Relaxed surfaces of Sr3Mg8Rh4 (Fm-3m)

Miller indices refer to the conventional cell with roughly a = 13.7 Å. A slab's termination, or an adsorbate's site, needn't be the most stable one. Unless it was free, the lattice is the bulk crystal's, which may come from another functional.

A (111) slab (32 Mg, 16 Rh and 12 Sr atoms), relaxed in r2SCAN with the first 23 atoms held:
60
Lattice="9.6685 0 0 -4.8342 8.3732 0 0 0 29.8139" pbc="T T F"
Mg 2.272 1.312 12.364
Mg 7.396 1.312 12.364
Mg 4.834 5.749 12.364
Mg 4.834 2.791 13.189
Rh 0 0 13.292
Rh 4.834 0 13.292
Rh -2.417 4.187 13.292
Rh 2.417 4.187 13.292
Mg 0 5.582 13.395
Mg 0 2.624 14.22
Mg -2.562 7.061 14.22
Mg 2.562 7.061 14.22
Sr 2.82 1.628 15.594
Sr 6.849 1.628 15.594
Sr 4.834 5.117 15.594
Mg -1.527 4.7 15.889
Mg 1.527 4.7 15.889
Mg 0 7.346 15.889
Mg 0 0 16.075
Rh 0 2.791 17.239
Rh 4.834 2.791 17.239
Rh -2.417 6.978 17.239
Rh 2.417 6.978 17.239
Sr -2.204 4.309 7.514
Sr 2.204 4.309 7.514
Sr 0 8.127 7.514
Mg 0 1.707 8.118
Mg -3.356 7.52 8.118
Mg 3.356 7.52 8.118
Mg 4.834 2.791 8.609
Rh 0 5.582 8.883
Rh 2.471 1.427 9.365
Rh 7.198 1.427 9.365
Rh 4.834 5.52 9.365
Mg 0 0 10.634
Mg 4.834 0.971 10.774
Mg 3.258 3.701 10.774
Mg 6.41 3.701 10.774
Sr 0 3.323 10.883
Sr -1.957 6.712 10.883
Sr 1.957 6.712 10.883
Mg 0 5.582 18.331
Mg 1.526 0.881 18.605
Mg 8.143 0.881 18.605
Mg 4.834 6.611 18.605
Sr 4.834 0.488 18.955
Sr 2.84 3.943 18.955
Sr 6.829 3.943 18.955
Mg 0 2.83 20.453
Mg -2.384 6.958 20.453
Mg 2.384 6.958 20.453
Rh 0 5.582 20.918
Rh 2.454 1.417 20.988
Rh 7.215 1.417 20.988
Rh 4.834 5.54 20.988
Mg 0 0 21.42
Mg 4.834 2.791 21.597
Mg -2.133 4.351 22.035
Mg 2.133 4.351 22.035
Mg 0 8.045 22.035

A (100) slab (32 Mg, 16 Rh and 12 Sr atoms), relaxed in r2SCAN with the first 25 atoms held:
60
Lattice="9.6685 0 0 0 9.6685 0 0 0 27.4666" pbc="T T F"
Rh 2.417 2.417 11.118
Rh 7.251 2.417 11.118
Rh 2.417 7.251 11.118
Rh 7.251 7.251 11.118
Sr 4.834 4.834 11.688
Mg 4.834 1.527 12.198
Mg 1.527 4.834 12.198
Mg 8.141 4.834 12.198
Mg 4.834 8.141 12.198
Mg 2.272 0 12.93
Mg 7.396 0 12.93
Mg 0 2.272 12.93
Mg 0 7.396 12.93
Rh 0 0 14.537
Rh 4.834 0 14.537
Sr 2.82 2.82 14.537
Sr 6.849 2.82 14.537
Rh 0 4.834 14.537
Rh 4.834 4.834 14.537
Sr 2.82 6.849 14.537
Sr 6.849 6.849 14.537
Mg 2.272 0 16.143
Mg 7.396 0 16.143
Mg 0 2.272 16.143
Mg 0 7.396 16.143
Sr 2.101 2.101 7.374
Sr 7.567 2.101 7.374
Sr 2.101 7.567 7.374
Sr 7.567 7.567 7.374
Rh 0 0 7.648
Rh 4.834 0 8.087
Rh 0 4.834 8.087
Rh 4.834 4.834 8.322
Mg 4.834 2.46 9.381
Mg 2.46 4.834 9.381
Mg 7.208 4.834 9.381
Mg 4.834 7.208 9.381
Mg 3.195 0 10.012
Mg 6.473 0 10.012
Mg 0 3.195 10.012
Mg 0 6.473 10.012
Sr 0 0 10.437
Mg 4.834 1.504 16.871
Mg 1.504 4.834 16.871
Mg 8.165 4.834 16.871
Mg 4.834 8.165 16.871
Sr 4.834 4.834 17.28
Rh 2.437 2.437 18.053
Rh 7.231 2.437 18.053
Rh 2.437 7.231 18.053
Rh 7.231 7.231 18.053
Sr 0 0 18.708
Mg 3.221 0 19.06
Mg 6.447 0 19.06
Mg 0 3.221 19.06
Mg 0 6.447 19.06
Mg 4.834 2.576 19.584
Mg 2.576 4.834 19.584
Mg 7.092 4.834 19.584
Mg 4.834 7.092 19.584

A (210) slab (64 Mg, 32 Rh and 24 Sr atoms), relaxed in r2SCAN with the first 38 atoms held:
120
Lattice="13.6733 0 0 -6.8367 15.2872 0 0 0 27.6298" pbc="T T F"
Sr 6.837 3.567 11.822
Mg 4.498 9.252 12.051
Mg 9.175 9.252 12.051
Mg 5.23 0.719 12.195
Mg 8.443 0.719 12.195
Mg -1.607 8.271 12.378
Mg 1.607 8.271 12.378
Sr 6.837 14.013 12.587
Mg -2.338 11.184 13.017
Mg 2.338 11.184 13.017
Rh 0 6.115 13.096
Sr 3.988 6.115 13.096
Rh 6.837 6.115 13.096
Sr 9.685 6.115 13.096
Rh -3.418 13.759 13.096
Rh 3.418 13.759 13.096
Mg 2.338 1.046 13.176
Mg 11.335 1.046 13.176
Sr 0 13.504 13.606
Mg -1.607 3.959 13.815
Mg 1.607 3.959 13.815
Mg 5.23 11.511 13.998
Mg 8.443 11.511 13.998
Mg 4.498 2.978 14.142
Mg 9.175 2.978 14.142
Sr 6.837 8.663 14.37
Rh 0 1.529 14.625
Rh 6.837 1.529 14.625
Rh -3.418 9.172 14.625
Rh 3.418 9.172 14.625
Sr 0 9.682 14.88
Mg 4.498 0.08 15.108
Mg 9.175 0.08 15.108
Mg -1.607 6.833 15.252
Mg 1.607 6.833 15.252
Mg -5.23 14.385 15.435
Mg 5.23 14.385 15.435
Sr 6.837 4.841 15.644
Sr -0.022 11.318 7.675
Mg 5.055 6.527 7.927
Mg -0.033 1.856 8.023
Sr 1.503 6.977 7.979
Mg -1.506 14.299 8.139
Mg 1.492 14.301 8.127
Mg -1.964 6.657 8.386
Sr 6.859 12.585 8.503
Mg 4.412 9.764 8.799
Rh 2.999 12.113 8.837
Rh -0.089 4.568 8.889
Mg -4.32 9.716 8.886
Rh -2.946 12.067 8.852
Mg 2.318 3.445 9.004
Mg 11.271 3.414 9.006
Rh 6.674 4.569 8.996
Mg 5.315 2.231 9.316
Mg 8.307 2.246 9.321
Mg 9.134 5.237 9.838
Rh 6.835 15.181 9.764
Sr -4.046 15.262 9.943
Sr 4.035 15.264 9.936
Rh 6.834 0.05 10.043
Rh 3.527 7.593 10.061
Mg -1.791 9.925 10.071
Mg 1.914 10.024 10.095
Mg 4.439 5.017 10.176
Rh -3.348 7.662 10.324
Sr 6.87 7.55 10.427
Mg -1.517 12.991 10.783
Mg 1.552 13.018 10.789
Mg -1.513 5.545 10.986
Mg 1.491 5.559 10.954
Mg -4.462 12.091 11.013
Mg 4.491 12.094 11.006
Sr -0.016 2.517 11.245
Rh 10.174 2.984 11.445
Rh 3.435 2.907 11.49
Rh 6.849 10.795 11.73
Rh 0.018 10.768 11.794
Rh 10.382 4.54 15.857
Mg 2.203 1.98 16.043
Rh 3.275 4.619 16.038
Rh 6.825 12.253 16.018
Sr -2.785 12.237 16.19
Sr 2.768 12.26 16.234
Mg 11.405 1.942 16.256
Mg 4.461 7.152 16.308
Mg 9.231 7.09 16.385
Rh -0.023 11.969 16.518
Mg 8.36 2.189 16.813
Mg 5.281 10.136 16.839
Mg 8.439 10.095 16.828
Sr -0.073 4.372 16.857
Mg 5.057 2.313 16.954
Mg -2.29 9.168 17.176
Rh 0.116 7.748 17.278
Mg 2.367 9.165 17.258
Rh 3.329 0.037 17.594
Sr -0.114 14.66 17.607
Rh 3.299 15.249 17.599
Rh 6.892 8.013 17.72
Mg -5.28 12.939 17.994
Mg 5.281 13.064 18.061
Rh 2.61 3.259 18.203
Mg 2.05 6.207 18.349
Mg 4.672 4.822 18.382
Sr 0.496 0.853 18.618
Rh 6.938 3.267 18.708
Sr 9.954 4.359 18.727
Rh -3.708 10.865 18.809
Rh 3.794 10.898 18.833
Mg -1.353 7.019 19.142
Mg 4.607 8.275 19.129
Mg 7.093 5.973 19.241
Mg 9.218 8.318 19.191
Sr -0.007 10.653 19.156
Mg -2.916 13.39 19.436
Mg 2.776 13.363 19.439
Mg 8.661 1.24 19.538
Sr 6.865 10.635 19.901
Sr 4.524 1.84 20.08

A (110) slab (48 Mg, 24 Rh and 18 Sr atoms), relaxed in r2SCAN:
90
Lattice="9.6685 0 0 0 13.6733 0 0 0 29.9027" pbc="T T F"
Sr 7.192 0.412 7.909
Sr 2.476 13.261 7.909
Mg 8.629 5.745 8.015
Mg 1.039 7.928 8.015
Rh 7.219 3.594 8.274
Rh 2.45 10.079 8.274
Mg 5.173 5.113 8.484
Mg 4.495 8.56 8.484
Rh 0 0 9.571
Sr 0.069 2.894 9.711
Sr 9.599 10.779 9.711
Mg 3.477 2.335 10.01
Mg 6.192 11.338 10.01
Mg 2.38 5.521 10.074
Mg 7.288 8.153 10.074
Rh 0 6.837 10.2
Rh 4.834 0 10.322
Mg 6.363 2.388 10.336
Mg 3.305 11.285 10.336
Mg 7.356 5.117 10.427
Rh 4.834 6.837 10.385
Mg 2.313 8.557 10.427
Mg 4.739 4.51 11.706
Mg 4.93 9.163 11.706
Sr 1.942 0.095 11.889
Sr 7.727 13.579 11.889
Rh 2.333 3.396 12.376
Mg 0.038 5.149 12.359
Mg 9.631 8.524 12.359
Rh 7.336 10.277 12.376
Mg 4.83 1.55 12.712
Rh 7.203 3.417 12.679
Rh 2.465 10.256 12.679
Mg 4.838 12.123 12.712
Sr 6.897 6.811 13.043
Sr 2.771 6.862 13.043
Mg 9.625 2.3 13.349
Mg 0.043 11.373 13.349
Mg 7.152 1.533 14.948
Mg 1.512 4.425 14.881
Mg 8.157 9.248 14.881
Mg 2.516 12.141 14.948
Rh 0 0 14.951
Rh 4.834 0 14.951
Mg 2.516 1.533 14.954
Sr 4.834 3.949 14.951
Mg 8.157 4.425 15.022
Rh 0 6.837 14.951
Rh 4.834 6.837 14.951
Mg 1.512 9.248 15.022
Sr 4.834 9.725 14.951
Mg 7.152 12.141 14.954
Mg 0.043 2.3 16.554
Mg 9.625 11.373 16.554
Sr 2.771 6.811 16.86
Sr 6.897 6.862 16.86
Mg 4.838 1.55 17.191
Rh 2.465 3.417 17.224
Rh 7.203 10.256 17.224
Mg 4.83 12.123 17.191
Rh 7.336 3.396 17.527
Mg 9.631 5.149 17.544
Mg 0.038 8.524 17.544
Rh 2.333 10.277 17.527
Sr 7.727 0.095 18.014
Sr 1.942 13.579 18.014
Mg 4.93 4.51 18.196
Mg 4.739 9.163 18.196
Mg 2.313 5.117 19.476
Rh 4.834 6.837 19.517
Mg 7.356 8.557 19.476
Rh 4.834 0 19.581
Mg 3.305 2.388 19.566
Mg 6.363 11.285 19.566
Rh 0 6.837 19.703
Mg 7.288 5.521 19.829
Mg 2.38 8.153 19.829
Mg 6.192 2.335 19.893
Mg 3.477 11.338 19.893
Sr 9.599 2.894 20.192
Sr 0.069 10.779 20.192
Rh 0 0 20.332
Mg 4.495 5.113 21.418
Mg 5.173 8.56 21.418
Rh 2.45 3.594 21.628
Rh 7.219 10.079 21.628
Mg 1.039 5.745 21.887
Mg 8.629 7.928 21.887
Sr 2.476 0.412 21.993
Sr 7.192 13.261 21.993
